Relaxed structures: C2/c Ta2O5(100) on P63/mmc WSe2(0001)

2 cells of Ta2O5(100) on 6 of WSe2(0001), with [001] along [1-100]; the film is strained by +3.7% and +2.3% in the plane and −1.6% along its normal. The learned potential PET-MAD placed the film on the substrate, for up to three pairs of terminations. DFT then relaxed up to 6 Å on each side of the interface, with the rest of the substrate held and the rest of the film rigid, and the same atoms of each slab alone.

The interface (60 O, 48 Se, 24 Ta and 24 W atoms), relaxed in r2SCAN+rVV10:
156
Lattice="0 5.7146 0 -9.8979 0 0 0 0 56" pbc="T T F"
Se -8.242 0.946 6.556
Se -4.942 0.946 6.556
Se -1.643 0.946 6.556
Se -9.892 3.803 6.556
Se -6.592 3.803 6.556
Se -3.293 3.803 6.556
W -9.894 1.898 8.22
W -6.595 1.898 8.22
W -3.296 1.898 8.22
W -8.245 4.755 8.22
W -4.945 4.755 8.22
W -1.646 4.755 8.22
Se -8.245 0.945 9.88
Se -4.945 0.945 9.88
Se -1.646 0.945 9.88
Se -9.894 3.803 9.88
Se -6.595 3.803 9.88
Se -3.296 3.803 9.88
Se -6.599 1.905 13.196
Se -3.299 1.905 13.196
Se 0 1.905 13.196
Se -8.248 4.762 13.196
Se -4.949 4.762 13.196
Se -1.65 4.762 13.196
W -8.248 0.952 14.862
W -4.949 0.952 14.862
W -1.65 0.952 14.862
W -6.599 3.81 14.862
W -3.299 3.81 14.862
W 0 3.81 14.862
Se -6.599 1.905 16.529
Se -3.299 1.905 16.529
Se 0 1.905 16.529
Se -8.248 4.762 16.529
Se -4.949 4.762 16.529
Se -1.65 4.762 16.529
Se -8.248 0.952 19.738
Se -4.949 0.952 19.738
Se -1.65 0.952 19.738
Se -6.599 3.81 19.738
Se -3.299 3.81 19.738
Se 0 3.81 19.738
W -6.599 1.905 21.404
W -3.299 1.905 21.404
W 0 1.905 21.404
W -8.248 4.762 21.404
W -4.949 4.762 21.404
W -1.65 4.762 21.404
Se -8.248 0.952 23.07
Se -4.949 0.952 23.07
Se -1.65 0.952 23.07
Se -6.599 3.81 23.07
Se -3.299 3.81 23.07
Se 0 3.81 23.07
Se -4.95 2.844 26.344
Se -3.295 5.701 26.343
Se -1.637 2.837 26.363
Se -8.254 2.852 26.383
Se -9.888 5.709 26.382
Se -6.607 5.694 26.364
W -6.587 1.886 28.017
W -3.302 1.891 28.011
W -4.942 4.749 28.012
W -1.658 4.743 28.016
W -0.003 1.896 28.052
W -8.242 4.753 28.053
Se -8.215 2.839 29.692
Se -4.951 2.848 29.669
Se -1.674 2.848 29.707
Se -6.57 5.705 29.707
Se -3.292 5.705 29.67
Se -0.031 5.697 29.69
O -9.076 1.405 32.332
O -4.122 1.412 32.292
O -9.123 4.262 32.332
O -4.174 4.27 32.292
Ta -5.294 0.009 32.985
Ta -0.344 0.011 32.993
O -1.661 1.448 33.019
O -6.597 1.453 32.99
Ta -7.955 2.868 32.989
Ta -3.005 2.866 32.988
O -6.638 4.305 33.014
O -1.702 4.311 32.994
O -8.499 2.822 34.793
O -3.559 2.825 34.787
O -9.696 5.68 34.796
O -4.744 5.682 34.786
O -6.864 0.964 36.149
O -6.383 3.822 36.149
O -1.436 3.821 36.147
O -1.917 0.965 36.15
Ta -7.838 2.457 36.537
Ta -2.89 2.459 36.535
Ta -5.409 5.315 36.535
Ta -0.461 5.313 36.54
O -9.419 1.499 37.289
O -4.47 1.5 37.288
O -8.779 4.354 37.289
O -3.83 4.356 37.288
O -6.947 2.644 38.411
O -1.998 2.644 38.411
O -6.299 5.5 38.409
O -1.35 5.5 38.409
Ta -5.361 1.682 39.163
Ta -0.412 1.682 39.163
Ta -7.886 4.537 39.167
Ta -2.938 4.537 39.167
O -8.824 0.346 39.55
O -3.875 0.346 39.55
O -9.37 3.201 39.554
O -4.421 3.201 39.554
O -6.036 1.253 40.899
O -1.087 1.253 40.899
O -7.211 4.118 40.904
O -2.262 4.118 40.904
O -8.822 2.165 42.251
O -3.873 2.165 42.251
O -9.374 5.022 42.253
O -4.426 5.022 42.253
Ta -5.359 0.832 42.634
Ta -0.41 0.832 42.634
Ta -7.888 3.689 42.639
Ta -2.939 3.689 42.639
O -6.299 2.725 43.392
O -1.35 2.725 43.392
O -6.949 5.588 43.393
O -2 5.588 43.393
O -9.422 1.001 44.51
O -4.473 1.001 44.51
O -8.774 3.856 44.508
O -3.825 3.856 44.508
Ta -7.835 0.063 45.261
Ta -2.886 0.063 45.261
Ta -5.412 2.917 45.262
Ta -0.463 2.917 45.262
O -6.868 1.554 45.656
O -1.919 1.554 45.656
O -6.381 4.409 45.654
O -1.432 4.409 45.654
O -9.702 2.545 47.012
O -4.753 2.545 47.012
O -8.495 5.4 47.01
O -3.546 5.4 47.01
Ta -5.29 2.511 48.818
Ta -0.341 2.511 48.818
O -6.641 3.924 48.848
O -1.692 3.924 48.848
Ta -7.968 5.368 48.817
Ta -3.019 5.368 48.817
O -6.612 1.067 48.85
O -1.663 1.067 48.85
O -9.088 1.093 49.515
O -4.139 1.093 49.515
O -9.113 3.95 49.518
O -4.164 3.95 49.518

The strained slab of C2/c Ta2O5(100) alone (60 O and 24 Ta atoms), relaxed in r2SCAN+rVV10:
84
Lattice="0 5.7146 0 -9.8979 0 0 0 0 30.24" pbc="T T F"
O -9.091 1.401 6.503
O -4.141 1.401 6.503
O -9.116 4.258 6.504
O -4.167 4.258 6.503
O -6.616 1.425 7.207
O -1.667 1.425 7.207
Ta -7.97 2.84 7.201
Ta -3.021 2.84 7.201
O -6.641 4.282 7.207
O -1.692 4.282 7.207
Ta -5.287 5.697 7.202
Ta -0.338 5.697 7.202
O -8.508 2.804 9.007
O -3.559 2.804 9.007
O -9.696 5.661 9.007
O -4.747 5.661 9.007
O -6.865 0.955 10.373
O -1.916 0.955 10.373
O -6.387 3.812 10.372
O -1.438 3.812 10.372
Ta -7.841 2.45 10.754
Ta -2.892 2.45 10.754
Ta -5.41 5.306 10.756
Ta -0.461 5.306 10.756
O -9.42 1.488 11.51
O -4.471 1.488 11.51
O -8.781 4.343 11.51
O -3.832 4.343 11.51
O -6.949 2.633 12.632
O -2 2.633 12.632
O -6.301 5.488 12.63
O -1.352 5.488 12.63
Ta -5.362 1.671 13.384
Ta -0.413 1.671 13.384
Ta -7.888 4.526 13.388
Ta -2.939 4.526 13.388
O -8.825 0.334 13.772
O -3.876 0.334 13.772
O -9.371 3.189 13.775
O -4.422 3.189 13.775
O -6.038 1.241 15.12
O -1.089 1.241 15.12
O -7.212 4.106 15.125
O -2.263 4.106 15.125
O -8.823 2.153 16.472
O -3.874 2.153 16.472
O -9.376 5.01 16.474
O -4.427 5.01 16.474
Ta -5.36 0.821 16.855
Ta -0.411 0.821 16.855
Ta -7.889 3.678 16.86
Ta -2.94 3.678 16.86
O -6.301 2.713 17.613
O -1.351 2.713 17.613
O -6.951 5.576 17.614
O -2.002 5.576 17.614
O -9.423 0.989 18.731
O -4.474 0.989 18.731
O -8.775 3.845 18.73
O -3.826 3.845 18.73
Ta -7.836 0.051 19.482
Ta -2.887 0.051 19.482
Ta -5.413 2.906 19.483
Ta -0.464 2.906 19.483
O -6.869 1.542 19.877
O -1.92 1.542 19.877
O -6.383 4.397 19.875
O -1.434 4.397 19.875
O -9.704 2.533 21.233
O -4.755 2.533 21.233
O -8.497 5.388 21.231
O -3.548 5.388 21.231
Ta -5.292 2.5 23.039
Ta -0.343 2.5 23.039
Ta -7.969 5.357 23.038
Ta -3.02 5.357 23.038
O -6.613 1.055 23.071
O -1.664 1.055 23.071
O -6.642 3.913 23.069
O -1.693 3.913 23.069
O -9.089 1.081 23.736
O -4.141 1.081 23.736
O -9.114 3.938 23.739
O -4.165 3.938 23.739
